Relaxed surfaces of TaTi4C4 (C2/m)

Miller indices refer to the conventional cell with roughly a = 10.2 Å, b = 3.1 Å, c = 7.5 Å, beta = 119.5°. A slab's termination, or an adsorbate's site, needn't be the most stable one. Unless it was free, the lattice is the bulk crystal's, which may come from another functional.

A (31-2) slab (16 C, 4 Ta and 16 Ti atoms), relaxed in RPBE:
36
Lattice="6.9157 0 0 -0.0243 6.9667 0 0 0 21.7329" pbc="T T F"
C 2.081 0.731 7.482
C 6.188 2.125 7.489
C 0.687 4.886 7.498
C 4.769 6.251 7.499
Ti 2.679 5.736 7.563
Ta 6.909 0.003 7.685
Ti 4.182 1.268 7.676
Ti 1.25 2.795 7.662
Ti 5.59 4.248 7.674
Ti 2.051 0.808 9.685
C 5.485 4.217 9.74
C 0.021 0.002 9.773
C 4.096 1.38 9.769
Ta 6.202 2.104 9.791
C 1.392 2.835 9.753
Ti 3.46 3.398 9.847
Ti 0.618 4.878 9.781
Ti 4.85 6.3 9.809
Ti 1.338 2.901 11.886
Ta 5.512 4.195 11.942
Ti 6.84 6.965 11.924
Ti 4.18 1.421 11.952
C 6.229 2.081 11.993
C 3.406 3.464 11.98
C 0.703 4.918 11.964
Ti 2.747 5.491 12.048
C 4.777 6.297 11.96
Ta 4.805 6.296 14.048
Ti 6.124 2.051 14.059
Ti 3.548 3.504 14.071
Ti 0.617 5.031 14.057
C 0.029 0.048 14.234
Ti 2.119 0.562 14.17
C 4.111 1.413 14.235
C 5.525 4.174 14.244
C 2.717 5.568 14.251

A (31-2) slab with N added as an adsorbate (16 C, 1 N, 4 Ta and 16 Ti atoms), relaxed in RPBE with the first 18 atoms held:
37
Lattice="6.9157 0 0 -0.0243 6.9667 0 0 0 21.7329" pbc="T T F"
C 2.081 0.731 6.232
C 6.188 2.125 6.239
C 0.687 4.886 6.248
C 4.769 6.251 6.249
Ti 2.679 5.736 6.313
Ta 6.909 0.003 6.435
Ti 4.182 1.268 6.426
Ti 1.25 2.795 6.412
Ti 5.59 4.248 6.424
Ti 2.051 0.808 8.435
C 0.021 0.002 8.523
C 4.096 1.38 8.519
Ta 6.202 2.104 8.541
C 1.392 2.835 8.503
C 5.485 4.217 8.49
Ti 0.618 4.878 8.531
Ti 3.46 3.398 8.597
Ti 4.85 6.3 8.559
Ti 4.199 1.421 10.698
C 6.227 2.084 10.742
Ti 1.337 2.896 10.686
C 3.403 3.468 10.729
Ta 5.501 4.199 10.693
C 0.697 4.912 10.723
C 4.778 6.3 10.733
Ti 6.839 6.954 10.674
Ti 2.741 5.513 10.782
Ti 6.26 2.11 12.793
Ti 3.408 3.433 12.799
Ti 0.66 4.919 12.807
Ta 4.789 6.301 12.816
Ti 2.041 0.719 12.911
N 1.37 2.765 12.887
C 2.709 5.602 12.922
C 0.015 0.022 12.96
C 4.105 1.405 12.957
C 5.512 4.184 12.968
